Relaxed surfaces of MgO8Be7 (P3m1)

Miller indices refer to the conventional cell with roughly a = 2.7 Å, c = 18.0 Å. A slab's termination, or an adsorbate's site, needn't be the most stable one. Unless it was free, the lattice is the bulk crystal's, which may come from another functional.

A (10-12) slab (35 Be, 5 Mg and 40 O atoms), relaxed in r2SCAN with the first 32 atoms held:
80
Lattice="2.7497 0 0 0 18.4715 0 0 0 27.508" pbc="T T F"
Be 0 10.721 11.703
Be 1.375 1.706 11.762
Be 1.375 8.415 11.909
O 0 12.276 12.118
O 1.375 3.258 12.176
O 1.375 9.97 12.324
O 0 0.919 12.373
Mg 1.375 17.542 12.702
Be 0 14.921 12.824
Be 1.375 5.905 12.882
Be 1.375 12.618 13.031
Be 0 3.598 13.088
O 0 16.467 13.236
O 1.375 7.459 13.297
O 1.375 14.173 13.445
O 0 5.153 13.503
Be 1.375 10.107 14.004
Be 0 1.092 14.062
Be 0 7.801 14.21
O 1.375 11.662 14.418
O 0 2.644 14.477
O 0 9.356 14.625
O 1.375 0.305 14.674
Mg 0 16.928 15.002
Be 1.375 14.307 15.124
Be 0 5.291 15.183
Be 0 12.004 15.331
Be 1.375 2.984 15.389
O 1.375 15.853 15.537
O 0 6.845 15.598
O 0 13.559 15.746
O 1.375 4.539 15.804
Be 1.375 2.846 7.569
O 1.375 4.369 7.717
O 0 2.133 7.887
Be 0 4.762 8.407
Be 1.375 7.115 8.664
O 1.375 8.605 8.832
O 0 6.349 8.933
Be 0 2.319 9.456
Be 0 8.981 9.558
Be 1.375 11.37 9.739
O 1.375 12.863 9.919
O 0 3.828 9.966
O 0 10.598 10.003
O 1.375 1.457 10.127
Mg 0 18.398 10.184
O 1.375 17.148 10.632
Be 0 6.489 10.668
Be 0 13.21 10.672
Be 1.375 4.183 10.79
Be 1.375 15.609 10.785
O 0 8.064 11.048
O 0 14.87 11.094
O 1.375 5.764 11.223
Be 0 9.503 16.291
Be 1.375 0.327 16.449
Be 1.375 7.215 16.438
O 0 11.066 16.702
O 1.375 1.972 16.795
O 1.375 8.761 16.849
O 0 18.03 16.857
Be 0 2.53 17.422
Be 0 13.71 17.412
Mg 1.375 16.294 17.445
Be 1.375 4.626 17.544
Be 1.375 11.457 17.592
O 1.375 6.239 17.889
O 0 3.912 17.976
O 1.375 12.986 17.988
O 0 15.211 18.168
Be 0 6.791 18.501
Be 1.375 8.865 18.583
O 0 8.175 19.047
O 1.375 10.456 18.984
Be 0 10.718 19.778
Mg 0 14.128 19.792
O 0 11.506 21.049
O 1.375 13.772 20.968
Be 1.375 12.305 21.22

A (11-21) slab (56 Be, 8 Mg and 64 O atoms), relaxed in r2SCAN with the first 48 atoms held:
128
Lattice="4.7627 0 0 2.3814 17.8998 0 0 0 25.1559" pbc="T T F"
O 5.556 11.027 10.572
Be 3.969 11.592 10.616
O 3.969 13.196 10.739
Be 5.556 13.761 10.783
O 5.556 15.365 10.906
Be 3.969 15.926 10.95
Mg 4.763 0.52 11.142
O 3.969 17.521 11.073
O 3.175 2.215 11.272
Be 1.588 2.817 11.319
O 1.588 4.418 11.442
Be 3.175 4.98 11.485
O 3.175 6.585 11.609
Be 1.588 7.149 11.653
O 1.588 8.753 11.776
Be 3.175 9.318 11.82
O 3.175 10.922 11.943
Be 1.588 11.486 11.987
O 6.35 13.09 12.11
Be 3.175 13.655 12.154
O 3.175 15.259 12.277
Be 6.35 15.82 12.321
O 6.35 17.415 12.443
Mg 2.381 0.414 12.513
O 0.794 2.11 12.643
Be 3.969 2.711 12.69
O 3.969 4.312 12.813
Be 0.794 4.875 12.856
O 5.556 6.479 12.98
Be 3.969 7.044 13.023
O 3.969 8.648 13.147
Be 5.556 9.212 13.19
O 5.556 10.816 13.314
Be 3.969 11.381 13.357
O 3.969 12.985 13.481
Be 5.556 13.55 13.525
O 5.556 15.154 13.648
Be 3.969 15.715 13.691
O 3.969 17.309 13.814
Mg 4.763 0.309 13.883
O 3.175 2.004 14.014
Be 1.588 2.606 14.06
O 1.588 4.207 14.184
Be 3.175 4.769 14.227
O 3.175 6.373 14.351
Be 1.588 6.938 14.394
O 1.588 8.542 14.518
Be 3.175 9.107 14.561
O 0.544 2.374 7.412
O 3.937 4.655 7.492
Be 4.02 3.128 7.595
Be 5.315 5.301 7.704
O 5.48 6.816 7.655
Mg 4.69 0.532 7.803
O 3.999 8.996 7.815
Be 4.118 7.485 7.869
O 3.971 17.556 7.866
Be 5.369 9.664 8.022
O 5.515 11.168 7.95
O 4.023 13.345 8.113
Be 4.151 11.845 8.171
O 5.567 15.489 8.238
Be 5.4 14.007 8.339
Be 4.174 16.155 8.345
O 3.046 2.414 8.642
Be 1.482 2.91 8.565
O 1.529 4.591 8.752
Be 3.099 5.119 8.759
O 3.142 6.773 8.928
Be 1.582 7.301 8.917
O 1.582 8.943 9.078
Be 3.146 9.485 9.077
O 3.17 11.116 9.226
Be 1.611 11.665 9.219
Mg 2.259 0.59 9.446
O 6.369 13.282 9.392
Be 3.161 13.869 9.371
O 3.204 15.482 9.51
Be 6.408 16.095 9.481
O 6.386 17.694 9.477
O 0.766 2.293 10.033
Be 3.943 2.85 9.978
O 3.948 4.512 10.134
Be 0.759 5.035 10.152
O 5.542 6.685 10.3
Be 3.967 7.219 10.323
O 3.964 8.857 10.46
Be 5.543 9.397 10.478
O 3.173 10.73 14.672
Be 1.589 11.262 14.655
O 6.352 12.897 14.839
Be 3.165 13.434 14.816
O 3.165 15.063 15.048
Be 6.34 15.679 15.003
O 0.831 1.864 15.384
Be 4 2.41 15.446
O 6.301 17.203 15.369
Mg 2.21 0.179 15.453
O 3.992 4.066 15.566
Be 0.791 4.614 15.613
O 5.55 6.26 15.728
Be 3.986 6.799 15.773
O 3.979 8.447 15.885
Be 5.546 8.972 15.936
O 5.55 10.618 16.027
Be 3.988 11.137 16.082
O 3.986 12.781 16.191
Be 5.543 13.314 16.242
Be 3.941 15.525 16.366
Be 1.845 2.462 16.503
O 5.528 14.954 16.454
O 3.166 1.657 16.646
Be 3.016 4.653 16.684
O 1.665 3.927 16.816
Be 1.77 6.833 16.852
O 3.134 6.133 16.979
Be 3 9.008 17.016
O 3.771 17.107 16.961
O 1.635 8.315 17.146
Be 1.764 11.174 17.149
Mg 6.673 17.87 17.12
O 3.134 10.496 17.301
Be 3.035 13.277 17.327
O 6.401 12.665 17.471
Be 6.489 15.328 17.666
O 3.201 14.755 17.777
Mg 4.211 16.271 18.599
O 6.137 16.511 18.582
